Relaxed structures: K5Sr2Bi3

Films of K5Sr2Bi3 with (100) faces were cut to different thicknesses. Each has the bulk's composition, and bare surfaces. Indices refer to the conventional cell of the ordered crystal (I4/mmm). The in-plane lattice was held at the bulk's, and all atoms relaxed.

K5Sr2Bi3 (I4/mmm), relaxed in PBEsol (VASP):
{"group": "I4/mmm", "cell": {"a": 5.752, "c": 25.868}, "sites": [["Bi", "2a", 0, 0, 0], ["Bi", "4e", 0, 0, 0.3195], ["K", "2b", 0, 0, 0.5], ["K", "8g", 0, 0.5, 0.0933], ["Sr", "4d", 0, 0.5, 0.25]]}

The (100) surface of K5Sr2Bi3 (I4/mmm), 5.7 Å film, relaxed in PBEsol (VASP):
20
Lattice="25.8675 0 0 0 5.7525 0 0 0 15.8701" pbc="T T F"
K 0 2.876 3.54
K 3.434 0 4.658
K 22.434 0 4.658
Bi 0 0 5.572
Bi 5.298 2.876 6.014
Bi 20.569 2.876 6.014
Sr 6.812 0 6.645
Sr 19.056 0 6.645
K 1.912 2.876 7.014
K 23.956 2.876 7.014
K 11.022 0 8.856
K 14.846 0 8.856
Sr 6.122 2.876 9.225
Sr 19.746 2.876 9.225
Bi 7.636 0 9.856
Bi 18.232 0 9.856
Bi 12.934 2.876 10.298
K 9.5 2.876 11.212
K 16.368 2.876 11.212
K 12.934 0 12.331

The (100) surface of K5Sr2Bi3 (I4/mmm), 8.6 Å film, relaxed in PBEsol (VASP):
30
Lattice="25.8675 0 0 0 5.7525 0 0 0 18.7403" pbc="T T F"
K 10.957 0 6.054
K 14.91 0 6.054
K 2.664 0 6.394
K 23.204 0 6.394
Bi 4.747 2.876 6.47
Bi 21.121 2.876 6.47
Sr 6.436 0 6.605
Sr 19.431 0 6.605
Bi 12.934 2.876 6.822
K 0 2.876 7.106
Bi 0 0 9.37
Bi 8.301 0 9.37
K 12.934 0 9.37
Bi 17.567 0 9.37
K 2.772 2.876 9.37
Sr 6.549 2.876 9.37
K 10.469 2.876 9.37
K 15.398 2.876 9.37
Sr 19.318 2.876 9.37
K 23.095 2.876 9.37
K 0 2.876 11.635
Bi 12.934 2.876 11.918
Sr 6.436 0 12.135
Sr 19.431 0 12.135
K 2.664 0 12.346
K 23.204 0 12.346
Bi 4.747 2.876 12.271
Bi 21.121 2.876 12.271
K 10.957 0 12.686
K 14.91 0 12.686

The (100) surface of K5Sr2Bi3 (I4/mmm), 11.5 Å film, relaxed in PBEsol (VASP):
40
Lattice="25.8675 0 0 0 5.7525 0 0 0 21.6104" pbc="T T F"
K 10.936 0 6.301
K 14.932 0 6.301
K 2.678 0 6.372
K 23.189 0 6.372
Bi 4.771 2.876 6.486
Bi 21.097 2.876 6.486
Sr 6.432 0 6.59
Sr 19.435 0 6.59
K 0 2.876 6.669
Bi 12.934 2.876 7.089
Bi 0 0 8.87
Bi 8.295 0 9.329
Bi 17.573 0 9.329
K 2.51 2.876 9.286
K 23.357 2.876 9.286
Sr 6.479 2.876 9.39
Sr 19.389 2.876 9.39
K 12.934 0 9.495
K 10.452 2.876 9.527
K 15.415 2.876 9.527
K 2.482 0 12.084
K 23.386 0 12.084
K 0 2.876 12.115
Sr 6.455 0 12.22
Sr 19.413 0 12.22
K 10.424 0 12.325
K 15.444 0 12.325
Bi 4.639 2.876 12.282
Bi 21.229 2.876 12.282
Bi 12.934 2.876 12.74
Bi 0 0 14.522
K 12.934 0 14.941
Sr 6.502 2.876 15.021
Sr 19.366 2.876 15.021
Bi 8.163 0 15.124
Bi 17.705 0 15.124
K 10.256 2.876 15.238
K 15.612 2.876 15.238
K 1.998 2.876 15.31
K 23.869 2.876 15.31
